Relaxed structures from a DFT study of As on Si's site next to interstitial H in SiC (P63mc)

They can include metastable forms and reference structures, such as a clean host or a free molecule. Learned potentials proposed many of the starting structures, and made any amorphous part.

A periodic cell (AsC80HSi79, charge +2), relaxed in HSE06:
161
Lattice="-6.1457 10.6446 0 7.6821 -2.6612 -10.0564 -12.2914 -5.3223 0" pbc="T T T"
Si 0.002 0 -10.054
Si -1.536 2.663 -10.053
Si -3.073 5.323 -10.054
Si -0.001 5.323 -10.052
C -6.143 -5.352 -8.18
C -3.069 -5.315 -8.173
C 1.538 -2.66 -8.17
C 4.61 -2.662 -8.171
C -7.712 -2.642 -8.186
C -4.583 -2.632 -8.196
C -1.519 -2.647 -8.188
C -9.224 0.002 -8.174
C -6.15 0.005 -8.174
C -3.07 0.005 -8.172
C 0.001 0.002 -8.168
C 3.072 0.001 -8.169
C -10.755 2.66 -8.173
C -7.685 2.663 -8.173
C -4.609 2.664 -8.172
C -1.536 2.665 -8.171
C 1.534 2.664 -8.17
C -6.144 5.324 -8.171
C -3.072 5.324 -8.171
C 0 5.325 -8.17
As -6.148 -3.541 -7.55
Si -3.031 -3.532 -7.619
Si -7.672 4.433 -7.552
Si -4.586 -6.231 -7.543
Si 0.008 -3.55 -7.548
Si -7.691 -0.855 -7.537
Si -1.534 -0.879 -7.547
Si 1.532 -0.889 -7.54
Si 4.586 -0.904 -7.535
Si -4.608 -0.845 -7.545
Si -9.218 1.774 -7.543
Si -6.145 1.784 -7.544
Si -3.071 1.784 -7.542
Si -0.005 1.776 -7.541
Si 3.043 1.765 -7.535
Si -4.605 4.437 -7.542
Si -1.537 4.438 -7.54
Si 1.531 4.437 -7.539
Si -3.075 7.094 -7.541
Si -0.003 7.093 -7.54
H -3.987 -4.24 -5.816
C -3.129 -3.543 -5.696
C -7.684 -0.884 -5.651
C -4.618 -0.851 -5.656
C -1.557 -0.911 -5.652
C -12.296 1.776 -5.65
C -9.22 1.774 -5.651
C -6.144 1.779 -5.653
C -3.071 1.778 -5.651
C -0.008 1.766 -5.651
C -7.657 4.421 -5.655
C -4.604 4.435 -5.652
C -1.537 4.437 -5.65
C -6.163 7.088 -5.654
C -3.079 7.097 -5.651
C -7.681 -6.206 -5.65
C -9.222 -3.55 -5.65
C -6.141 -3.536 -5.613
C -10.759 -0.889 -5.65
C 1.532 -0.889 -5.65
C -10.74 4.438 -5.642
Si -6.154 -5.347 -5.001
Si -1.511 -2.661 -5.003
Si -7.716 -2.644 -5.011
Si -4.644 -2.557 -4.98
Si -9.228 -0.001 -5.026
Si -6.159 0.02 -5.021
Si -3.069 0.017 -5.022
Si -0.003 -0.006 -5.026
Si 3.066 -0.002 -5.022
Si -10.76 2.642 -5.022
Si -7.676 2.641 -5.023
Si -4.606 2.664 -5.026
Si -1.536 2.665 -5.028
Si 1.526 2.66 -5.027
Si -9.158 5.189 -4.954
Si -6.126 5.317 -5.021
Si -3.07 5.322 -5.029
Si -0.003 5.321 -5.029
Si -4.611 7.984 -5.026
Si -1.542 7.979 -5.026
C -9.221 -5.323 -3.142
C -10.757 -2.664 -3.143
C -7.683 -2.662 -3.139
C -4.612 -2.654 -3.132
C -12.292 0 -3.143
C -9.219 -0.001 -3.142
C -6.147 0.002 -3.141
C -3.075 0.001 -3.141
C -0.005 -0.005 -3.144
C -13.83 2.663 -3.143
C -10.756 2.662 -3.141
C -7.682 2.66 -3.141
C -4.61 2.661 -3.142
C -1.538 2.66 -3.142
C -12.292 5.324 -3.136
C -9.212 5.319 -3.122
C -6.145 5.32 -3.14
C -3.074 5.322 -3.143
C -7.696 7.973 -3.143
C -4.614 7.981 -3.144
Si -10.758 -4.438 -2.515
Si -7.689 -4.436 -2.507
Si -12.292 -1.775 -2.522
Si -9.224 -1.774 -2.513
Si -6.156 -1.765 -2.5
Si -3.071 -1.765 -2.501
Si -13.83 0.888 -2.522
Si -10.755 0.885 -2.519
Si -7.682 0.887 -2.512
Si -4.61 0.89 -2.51
Si -1.536 0.887 -2.515
Si -15.368 3.547 -2.514
Si -12.294 3.543 -2.508
Si -9.217 3.53 -2.496
Si -6.143 3.545 -2.51
Si -3.073 3.548 -2.519
Si -10.76 6.209 -2.505
Si -7.669 6.205 -2.497
Si -4.608 6.209 -2.515
Si -6.145 8.87 -2.513
C -10.756 -4.436 -0.624
C -12.29 -1.773 -0.624
C -9.217 -1.774 -0.624
C -6.146 -1.773 -0.618
C -13.831 0.892 -0.627
C -10.75 0.891 -0.625
C -7.677 0.89 -0.625
C -4.608 0.887 -0.62
C -1.536 0.884 -0.622
C -15.367 3.549 -0.623
C -12.291 3.55 -0.621
C -9.217 3.548 -0.616
C -6.145 3.549 -0.62
C -3.073 3.548 -0.622
C -13.828 6.21 -0.621
C -10.753 6.211 -0.623
C -7.681 6.21 -0.617
C -4.613 6.211 -0.622
C -9.218 8.871 -0.619
C -6.149 8.869 -0.624
Si -10.752 -2.665 -0.015
Si -7.681 -2.662 -0.002
Si -12.291 0.009 -0.047
Si -9.209 0.004 -0.02
Si -6.144 0.001 0.001
Si -3.075 0 -0.001
Si 0 -0.002 -0.006
Si -13.831 2.668 -0.007
Si -10.755 2.666 -0.003
Si -4.612 2.659 -0.002
Si -1.537 2.656 -0.034
Si -15.365 5.322 -0.004
Si -12.292 5.324 0
Si -6.147 5.321 0.001
Si -3.079 5.326 -0.035
Si -4.612 7.986 -0.004

A periodic cell (AsC80HSi79), relaxed in HSE06:
161
Lattice="-6.1457 10.6446 0 7.6821 -2.6612 -10.0564 -12.2914 -5.3223 0" pbc="T T T"
Si -6.16 -0.014 -10.054
Si -3.056 -0.016 -10.053
Si -7.713 2.647 -10.055
Si -1.506 2.649 -10.053
Si -0.012 5.326 -10.055
Si 0.06 -5.329 -10.019
As -4.608 2.7 -10.036
Si -3.133 5.318 -10.017
H -4.61 4.477 -9.395
C -6.147 -5.319 -8.172
C -3.082 -5.322 -8.17
C -7.683 -2.662 -8.172
C -4.61 -2.66 -8.172
C -1.54 -2.653 -8.17
C 1.536 -2.659 -8.17
C 4.613 -2.65 -8.17
C -9.218 0 -8.171
C -6.15 -0.006 -8.172
C -3.069 -0.003 -8.171
C 0 0.003 -8.17
C 3.072 0.003 -8.171
C -10.756 2.662 -8.17
C -7.683 2.663 -8.172
C -1.536 2.664 -8.169
C 1.537 2.663 -8.171
C 0.008 5.323 -8.169
C -4.608 2.62 -8.112
C -6.19 5.353 -8.133
C -3.028 5.355 -8.131
Si -4.609 4.465 -7.608
Si -4.614 -6.208 -7.544
Si -6.146 -3.547 -7.544
Si -3.072 -3.547 -7.543
Si -0.009 -3.534 -7.529
Si -7.687 -0.892 -7.542
Si -4.609 -0.889 -7.542
Si -1.534 -0.888 -7.541
Si 1.535 -0.887 -7.543
Si 4.61 -0.882 -7.545
Si -9.223 1.774 -7.541
Si -6.168 1.756 -7.524
Si -3.051 1.756 -7.52
Si 0.003 1.775 -7.539
Si 3.071 1.774 -7.543
Si -7.694 4.444 -7.533
Si -1.525 4.445 -7.529
Si 1.538 4.437 -7.541
Si -3.064 7.112 -7.53
Si -0.002 7.098 -7.542
C -7.684 -6.207 -5.651
C -9.22 -3.546 -5.653
C -6.146 -3.547 -5.652
C -3.073 -3.547 -5.652
C -7.683 -0.885 -5.653
C -4.61 -0.884 -5.653
C 1.532 -0.885 -5.653
C -9.22 1.774 -5.65
C -10.757 4.436 -5.651
C -4.61 4.437 -5.673
C -10.754 -0.886 -5.649
C -1.539 -0.885 -5.649
C -12.294 1.775 -5.649
C -6.15 1.777 -5.647
C -3.07 1.774 -5.641
C 0 1.776 -5.648
C -7.686 4.433 -5.647
C -1.533 4.433 -5.641
C -6.147 7.104 -5.641
C -3.076 7.105 -5.641
Si -6.147 -5.321 -5.034
Si -10.754 -2.659 -5.027
Si -7.683 -2.659 -5.033
Si -4.608 -2.658 -5.033
Si -1.538 -2.659 -5.024
Si -12.291 0 -5.026
Si -9.218 -0.001 -5.027
Si -6.146 0.004 -5.031
Si -3.073 -0.001 -5.022
Si -0.002 0.001 -5.028
Si 3.067 0 -5.038
Si -10.756 2.661 -5.032
Si -7.685 2.664 -5.025
Si -4.609 2.675 -5.035
Si -1.533 2.663 -5.021
Si -9.216 5.322 -5.035
Si -6.139 5.321 -5.039
Si -3.08 5.321 -5.038
Si -4.611 7.988 -5.024
Si -1.539 7.985 -5.029
C -9.227 -5.326 -3.155
C -6.145 0.007 -3.155
C -9.213 5.319 -3.154
C -10.753 -2.661 -3.141
C -7.682 -2.66 -3.149
C -4.61 -2.659 -3.149
C -12.289 -0.001 -3.141
C -9.216 -0.002 -3.141
C -3.075 -0.002 -3.139
C -0.003 -0.001 -3.143
C -13.829 2.66 -3.143
C -10.753 2.658 -3.145
C -7.682 2.661 -3.141
C -4.609 2.664 -3.147
C -1.535 2.66 -3.138
C -12.291 5.32 -3.14
C -6.144 5.322 -3.147
C -3.073 5.322 -3.146
C -7.686 7.985 -3.139
C -4.612 7.985 -3.139
Si -10.759 -4.436 -2.517
Si -7.695 -4.436 -2.547
Si -12.289 -1.776 -2.511
Si -9.214 -1.777 -2.502
Si -6.145 -1.761 -2.522
Si -3.077 -1.775 -2.5
Si -13.828 0.883 -2.517
Si -10.752 0.882 -2.514
Si -7.68 0.887 -2.513
Si -4.609 0.89 -2.515
Si -1.539 0.885 -2.51
Si -15.367 3.547 -2.517
Si -12.29 3.539 -2.53
Si -9.215 3.547 -2.517
Si -6.143 3.549 -2.515
Si -3.073 3.549 -2.515
Si -10.742 6.21 -2.546
Si -7.678 6.209 -2.519
Si -4.609 6.208 -2.516
Si -6.149 8.87 -2.511
C -6.146 -1.723 -0.656
C -13.881 6.202 -0.659
C -10.701 6.204 -0.657
C -10.761 -4.436 -0.625
C -12.288 -1.777 -0.621
C -9.201 -1.787 -0.615
C -13.826 0.883 -0.624
C -10.751 0.88 -0.623
C -7.684 0.893 -0.622
C -4.606 0.896 -0.624
C -1.54 0.884 -0.621
C -15.368 3.542 -0.623
C -12.289 3.519 -0.631
C -9.215 3.545 -0.623
C -6.144 3.549 -0.623
C -3.07 3.55 -0.623
C -7.676 6.21 -0.625
C -4.608 6.207 -0.624
C -9.236 8.86 -0.613
C -6.15 8.869 -0.62
Si -10.744 -2.659 0
Si -12.289 -0.005 -0.001
Si -9.211 -0.012 0
Si -6.145 0.015 -0.005
Si -3.079 -0.008 0
Si -0.007 -0.001 0
Si -7.679 2.659 0
Si -4.606 2.663 -0.001
Si -1.536 2.659 -0.001
Si -6.142 5.322 -0.001
Si -3.073 5.319 -0.002
Si -4.617 7.978 0

A periodic cell (AsC80HSi79, charge +2), relaxed in DD-r2SCAN (15.1% exact exchange):
161
Lattice="-6.1389 10.6329 0 7.6736 -2.6582 -10.0476 -12.2778 -5.3164 0" pbc="T T T"
Si 0.003 0 -10.045
Si -1.534 2.66 -10.044
Si 1.534 2.656 -10.047
Si -3.069 5.317 -10.045
Si 0 5.317 -10.044
C -6.136 -5.348 -8.173
C -3.066 -5.308 -8.165
C 1.536 -2.657 -8.163
C 4.605 -2.659 -8.164
C -7.704 -2.639 -8.179
C -4.578 -2.628 -8.19
C -1.518 -2.645 -8.181
C -9.213 0.002 -8.166
C -6.143 0.006 -8.167
C -3.066 0.005 -8.165
C 0.001 0.002 -8.161
C 3.069 0 -8.162
C -10.743 2.657 -8.165
C -7.676 2.661 -8.165
C -4.603 2.661 -8.165
C -1.534 2.661 -8.164
C 1.533 2.661 -8.163
C -6.138 5.318 -8.164
C -3.068 5.318 -8.164
C 0 5.318 -8.163
Si -3.028 -3.527 -7.613
Si -4.58 -6.224 -7.537
As -6.142 -3.537 -7.544
Si 0.008 -3.546 -7.541
Si -7.682 -0.855 -7.53
Si -1.532 -0.878 -7.54
Si 1.53 -0.888 -7.533
Si 4.581 -0.904 -7.528
Si -4.603 -0.844 -7.538
Si -9.208 1.772 -7.536
Si -6.139 1.782 -7.538
Si -3.067 1.781 -7.535
Si -0.005 1.773 -7.534
Si 3.04 1.763 -7.528
Si -7.664 4.428 -7.545
Si -4.6 4.431 -7.536
Si -1.535 4.432 -7.534
Si 1.529 4.432 -7.533
Si -3.071 7.086 -7.535
Si -0.002 7.085 -7.534
H -3.956 -4.249 -5.804
C -3.123 -3.53 -5.693
C -4.613 -0.851 -5.651
C -7.672 -6.2 -5.645
C -9.212 -3.546 -5.645
C -6.134 -3.533 -5.607
C -10.747 -0.889 -5.645
C -7.676 -0.883 -5.646
C -1.554 -0.91 -5.647
C 1.531 -0.889 -5.645
C -12.282 1.773 -5.645
C -9.209 1.771 -5.646
C -6.137 1.777 -5.648
C -3.068 1.775 -5.647
C -0.007 1.764 -5.646
C -10.728 4.432 -5.637
C -7.649 4.416 -5.649
C -4.599 4.43 -5.647
C -1.535 4.431 -5.646
C -6.154 7.08 -5.648
C -3.075 7.089 -5.646
Si -6.147 -5.342 -4.996
Si -1.506 -2.659 -4.998
Si -7.707 -2.641 -5.006
Si -4.638 -2.556 -4.978
Si -9.218 -0.001 -5.021
Si -6.152 0.02 -5.017
Si -3.066 0.016 -5.017
Si -0.003 -0.006 -5.022
Si 3.063 -0.002 -5.017
Si -10.748 2.637 -5.017
Si -7.667 2.637 -5.018
Si -4.6 2.661 -5.022
Si -1.535 2.661 -5.024
Si 1.524 2.657 -5.022
Si -6.119 5.311 -5.016
Si -3.066 5.316 -5.024
Si -0.003 5.314 -5.024
Si -4.605 7.975 -5.021
Si -1.539 7.97 -5.021
Si -9.148 5.176 -4.946
C -9.21 -5.317 -3.139
C -10.745 -2.661 -3.141
C -7.674 -2.659 -3.137
C -4.606 -2.652 -3.131
C -12.279 0 -3.14
C -9.209 -0.001 -3.14
C -6.14 0.002 -3.139
C -3.071 0 -3.139
C -0.004 -0.005 -3.141
C -13.814 2.66 -3.141
C -10.743 2.658 -3.138
C -7.673 2.657 -3.139
C -4.604 2.657 -3.14
C -1.536 2.657 -3.14
C -12.278 5.318 -3.134
C -9.202 5.313 -3.119
C -6.137 5.314 -3.138
C -3.07 5.316 -3.14
C -7.685 7.964 -3.14
C -4.608 7.972 -3.141
Si -10.746 -4.433 -2.513
Si -7.68 -4.432 -2.505
Si -12.279 -1.773 -2.52
Si -9.214 -1.772 -2.511
Si -6.149 -1.763 -2.499
Si -3.068 -1.763 -2.499
Si -13.814 0.887 -2.521
Si -10.743 0.883 -2.516
Si -7.673 0.885 -2.509
Si -4.604 0.889 -2.508
Si -1.534 0.886 -2.513
Si -15.35 3.543 -2.511
Si -12.28 3.539 -2.506
Si -9.206 3.525 -2.493
Si -6.135 3.541 -2.507
Si -3.07 3.543 -2.517
Si -10.748 6.203 -2.504
Si -7.66 6.198 -2.495
Si -4.602 6.202 -2.513
Si -6.137 8.86 -2.51
C -10.744 -4.431 -0.623
C -12.277 -1.771 -0.624
C -9.207 -1.772 -0.623
C -6.139 -1.771 -0.618
C -13.815 0.89 -0.627
C -10.739 0.89 -0.625
C -7.669 0.889 -0.624
C -4.603 0.886 -0.62
C -1.534 0.883 -0.621
C -15.35 3.545 -0.623
C -12.278 3.545 -0.62
C -9.207 3.544 -0.615
C -6.138 3.544 -0.619
C -3.069 3.544 -0.622
C -13.813 6.203 -0.621
C -10.741 6.204 -0.623
C -7.672 6.203 -0.617
C -4.607 6.204 -0.622
C -9.207 8.861 -0.619
C -6.142 8.859 -0.623
Si -10.74 -2.661 -0.014
Si -7.672 -2.659 -0.001
Si -12.278 0.009 -0.047
Si -9.199 0.004 -0.02
Si -6.137 0.001 0.001
Si -3.072 0 -0.001
Si 0.001 -0.002 -0.006
Si -13.816 2.665 -0.007
Si -10.743 2.663 -0.002
Si -4.607 2.656 -0.002
Si -1.535 2.653 -0.034
Si -15.348 5.316 -0.004
Si -12.278 5.318 0
Si -3.075 5.32 -0.035
Si -4.606 7.977 -0.004

A periodic cell (AsC80HSi79), relaxed in DD-r2SCAN (15.1% exact exchange):
161
Lattice="-6.1389 10.6329 0 7.6736 -2.6582 -10.0476 -12.2778 -5.3164 0" pbc="T T T"
Si 0.063 -5.324 -10.008
Si -6.154 -0.015 -10.044
Si -3.053 -0.016 -10.043
Si -7.704 2.644 -10.045
Si -1.505 2.646 -10.044
As -4.603 2.696 -10.026
Si -3.132 5.311 -10.007
Si -0.013 5.319 -10.046
H -4.605 4.474 -9.385
C -6.141 -5.313 -8.165
C -3.079 -5.316 -8.163
C -7.675 -2.66 -8.165
C -4.605 -2.657 -8.165
C -1.538 -2.651 -8.163
C 1.534 -2.656 -8.163
C 4.607 -2.648 -8.162
C -9.208 0 -8.164
C -6.144 -0.006 -8.164
C -3.066 -0.003 -8.163
C 0 0.003 -8.163
C 3.068 0.002 -8.164
C -10.744 2.659 -8.163
C -7.675 2.66 -8.164
C -1.535 2.661 -8.162
C 1.535 2.66 -8.164
C 0.008 5.317 -8.161
C -4.603 2.617 -8.104
C -6.184 5.348 -8.125
C -3.024 5.349 -8.123
Si -4.604 4.46 -7.604
Si -4.609 -6.201 -7.537
Si -6.14 -3.544 -7.537
Si -3.069 -3.543 -7.536
Si -0.01 -3.531 -7.522
Si -7.679 -0.891 -7.535
Si -4.604 -0.888 -7.535
Si -1.533 -0.888 -7.533
Si 1.533 -0.886 -7.536
Si 4.604 -0.881 -7.538
Si -9.213 1.772 -7.534
Si -6.161 1.754 -7.517
Si -3.048 1.753 -7.513
Si 0.003 1.773 -7.532
Si 3.068 1.772 -7.536
Si -7.685 4.439 -7.526
Si -1.524 4.44 -7.522
Si 1.536 4.432 -7.534
Si -3.061 7.103 -7.523
Si -0.002 7.09 -7.535
C -4.605 4.432 -5.668
C -7.675 -6.2 -5.646
C -9.21 -3.543 -5.647
C -6.14 -3.543 -5.647
C -3.07 -3.543 -5.647
C -10.743 -0.885 -5.644
C -7.674 -0.885 -5.648
C -4.605 -0.883 -5.647
C -1.537 -0.884 -5.644
C 1.53 -0.884 -5.648
C -12.28 1.772 -5.644
C -9.21 1.771 -5.645
C -6.144 1.775 -5.642
C -3.067 1.772 -5.636
C 0 1.773 -5.643
C -10.745 4.43 -5.646
C -7.678 4.428 -5.642
C -1.531 4.428 -5.636
C -6.14 7.096 -5.635
C -3.072 7.097 -5.636
Si -6.14 -5.316 -5.03
Si -10.742 -2.657 -5.022
Si -7.675 -2.656 -5.028
Si -4.603 -2.656 -5.028
Si -1.536 -2.656 -5.019
Si -12.277 0 -5.021
Si -9.208 -0.001 -5.022
Si -6.14 0.003 -5.026
Si -3.07 -0.001 -5.017
Si -0.002 0.001 -5.023
Si 3.064 0 -5.033
Si -10.744 2.657 -5.027
Si -7.677 2.66 -5.02
Si -4.605 2.672 -5.03
Si -1.531 2.66 -5.016
Si -9.206 5.316 -5.03
Si -6.132 5.314 -5.034
Si -3.077 5.315 -5.033
Si -4.607 7.978 -5.019
Si -1.537 7.976 -5.025
C -9.216 -5.32 -3.152
C -6.139 0.007 -3.152
C -9.203 5.313 -3.151
C -10.741 -2.659 -3.138
C -7.673 -2.657 -3.146
C -4.605 -2.656 -3.146
C -12.276 -0.001 -3.138
C -9.206 -0.003 -3.138
C -3.072 -0.002 -3.136
C -0.003 -0.001 -3.14
C -13.814 2.657 -3.14
C -10.741 2.655 -3.142
C -7.674 2.658 -3.138
C -4.604 2.66 -3.144
C -1.534 2.657 -3.135
C -12.278 5.314 -3.137
C -6.138 5.316 -3.144
C -3.07 5.316 -3.143
C -7.678 7.975 -3.136
C -4.607 7.976 -3.136
Si -10.747 -4.431 -2.514
Si -7.686 -4.431 -2.544
Si -12.276 -1.774 -2.508
Si -9.204 -1.775 -2.499
Si -6.139 -1.759 -2.52
Si -3.074 -1.774 -2.497
Si -13.813 0.882 -2.515
Si -10.74 0.881 -2.511
Si -7.672 0.886 -2.511
Si -4.604 0.889 -2.513
Si -1.537 0.884 -2.508
Si -15.35 3.542 -2.514
Si -12.277 3.535 -2.528
Si -9.206 3.543 -2.514
Si -6.137 3.545 -2.513
Si -3.069 3.545 -2.513
Si -10.731 6.203 -2.543
Si -7.67 6.202 -2.516
Si -4.604 6.201 -2.514
Si -6.142 8.86 -2.508
C -6.139 -1.721 -0.655
C -13.866 6.195 -0.658
C -10.689 6.197 -0.657
C -10.749 -4.432 -0.624
C -12.274 -1.775 -0.62
C -9.19 -1.785 -0.614
C -13.811 0.882 -0.623
C -10.739 0.879 -0.622
C -7.675 0.892 -0.622
C -4.601 0.895 -0.623
C -1.538 0.883 -0.62
C -15.351 3.537 -0.622
C -12.276 3.513 -0.63
C -9.205 3.541 -0.623
C -6.138 3.545 -0.622
C -3.067 3.545 -0.623
C -7.668 6.203 -0.624
C -4.603 6.2 -0.623
C -9.226 8.849 -0.613
C -6.143 8.859 -0.619
Si -10.732 -2.656 0.001
Si -12.276 -0.005 0
Si -9.2 -0.013 0
Si -6.138 0.015 -0.005
Si -3.076 -0.009 0
Si -0.007 -0.002 0.001
Si -7.67 2.656 0.001
Si -4.601 2.66 -0.001
Si -1.534 2.656 -0.001
Si -6.135 5.316 0
Si -3.07 5.313 -0.001
Si -4.612 7.969 0

A periodic cell (AsC80HSi79, charge +2), relaxed in r2SCAN:
161
Lattice="-6.1558 10.6621 0 7.6947 -2.6655 -10.0771 -12.3115 -5.3311 0" pbc="T T T"
Si 0.003 0 -10.074
Si -1.538 2.667 -10.074
Si 1.538 2.664 -10.076
Si -3.077 5.332 -10.074
Si 0 5.331 -10.073
C -6.153 -5.366 -8.199
C -3.074 -5.323 -8.189
C -1.521 -2.652 -8.206
C 1.54 -2.665 -8.187
C 4.618 -2.667 -8.188
C -7.729 -2.644 -8.205
C -4.587 -2.633 -8.216
C -9.239 0.002 -8.191
C -6.16 0.006 -8.191
C -3.075 0.005 -8.189
C 0.001 0.002 -8.185
C 3.077 0 -8.186
C -10.773 2.664 -8.19
C -7.697 2.668 -8.189
C -4.616 2.668 -8.189
C -1.538 2.669 -8.188
C 1.536 2.669 -8.188
C -6.154 5.332 -8.188
C -3.077 5.332 -8.188
C 0 5.333 -8.187
Si -4.593 -6.241 -7.559
Si 0.008 -3.556 -7.564
As -6.158 -3.547 -7.566
Si -3.036 -3.535 -7.636
Si -7.703 -0.856 -7.552
Si -1.536 -0.881 -7.562
Si 1.534 -0.891 -7.555
Si -4.616 -0.846 -7.56
Si -9.233 1.777 -7.558
Si -6.156 1.787 -7.56
Si -3.076 1.787 -7.557
Si -0.005 1.778 -7.556
Si -7.685 4.441 -7.567
Si -4.613 4.444 -7.558
Si -1.539 4.445 -7.556
Si 1.534 4.444 -7.555
Si -3.08 7.105 -7.557
Si -0.003 7.105 -7.556
Si 4.593 -0.906 -7.55
Si 3.048 1.767 -7.55
H -3.96 -4.267 -5.826
C -7.694 -6.217 -5.661
C -9.238 -3.556 -5.662
C -3.132 -3.537 -5.71
C -10.777 -0.891 -5.662
C -7.697 -0.885 -5.662
C -4.626 -0.853 -5.667
C -1.558 -0.912 -5.664
C 1.535 -0.891 -5.661
C -12.315 1.778 -5.662
C -9.235 1.776 -5.662
C -6.154 1.782 -5.665
C -3.076 1.78 -5.663
C -0.007 1.769 -5.663
C -10.758 4.444 -5.653
C -7.67 4.428 -5.666
C -4.612 4.442 -5.663
C -1.539 4.443 -5.663
C -6.17 7.1 -5.665
C -3.083 7.108 -5.663
C -6.152 -3.543 -5.619
Si -6.164 -5.357 -5.01
Si -1.51 -2.666 -5.013
Si -7.729 -2.648 -5.02
Si -4.651 -2.563 -4.992
Si -9.243 -0.001 -5.036
Si -6.169 0.02 -5.031
Si -3.074 0.016 -5.032
Si -0.002 -0.006 -5.036
Si 3.072 -0.002 -5.032
Si -10.777 2.644 -5.031
Si -7.688 2.644 -5.032
Si -4.613 2.668 -5.036
Si -1.539 2.669 -5.038
Si 1.528 2.664 -5.037
Si -9.173 5.188 -4.958
Si -6.136 5.326 -5.031
Si -3.075 5.331 -5.039
Si -0.003 5.328 -5.039
Si -4.617 7.997 -5.036
Si -1.544 7.992 -5.035
C -10.775 -2.668 -3.15
C -12.313 0 -3.15
C -0.004 -0.005 -3.15
C -3.079 5.331 -3.15
C -4.621 7.994 -3.15
C -9.236 -5.332 -3.148
C -7.696 -2.666 -3.146
C -4.619 -2.659 -3.14
C -9.234 -0.001 -3.149
C -6.157 0.002 -3.148
C -3.079 0 -3.148
C -13.852 2.667 -3.15
C -10.773 2.665 -3.147
C -7.694 2.664 -3.148
C -4.617 2.665 -3.149
C -1.54 2.664 -3.15
C -12.312 5.332 -3.142
C -9.227 5.327 -3.127
C -6.154 5.328 -3.147
C -7.706 7.986 -3.15
Si -10.775 -4.445 -2.52
Si -7.702 -4.444 -2.512
Si -12.313 -1.778 -2.527
Si -9.24 -1.777 -2.518
Si -6.166 -1.768 -2.506
Si -3.076 -1.768 -2.507
Si -13.852 0.889 -2.528
Si -10.773 0.886 -2.524
Si -7.694 0.887 -2.517
Si -4.617 0.891 -2.515
Si -1.538 0.889 -2.521
Si -12.314 3.548 -2.513
Si -9.232 3.534 -2.5
Si -15.392 3.553 -2.519
Si -6.152 3.55 -2.515
Si -3.078 3.553 -2.525
Si -10.778 6.22 -2.511
Si -7.681 6.215 -2.502
Si -4.615 6.219 -2.52
Si -6.154 8.885 -2.518
C -10.774 -4.443 -0.625
C -12.311 -1.775 -0.626
C -9.232 -1.777 -0.625
C -6.156 -1.776 -0.62
C -13.853 0.893 -0.63
C -10.768 0.893 -0.628
C -7.69 0.891 -0.626
C -4.616 0.889 -0.622
C -1.539 0.886 -0.623
C -15.392 3.555 -0.625
C -12.311 3.555 -0.622
C -9.232 3.554 -0.617
C -6.155 3.554 -0.621
C -3.078 3.554 -0.624
C -13.851 6.22 -0.623
C -10.771 6.221 -0.625
C -7.693 6.22 -0.619
C -4.62 6.221 -0.624
C -9.233 8.885 -0.621
C -6.159 8.884 -0.625
Si -10.769 -2.668 -0.014
Si -7.694 -2.666 -0.001
Si -12.311 0.009 -0.048
Si -9.224 0.004 -0.02
Si -6.154 0.001 0.001
Si -3.08 0 0
Si 0.001 -0.002 -0.006
Si -13.854 2.672 -0.006
Si -10.773 2.67 -0.002
Si -4.62 2.664 -0.002
Si -1.539 2.661 -0.034
Si -15.39 5.331 -0.003
Si -12.312 5.333 0
Si -3.084 5.334 -0.036
Si -4.619 7.999 -0.004
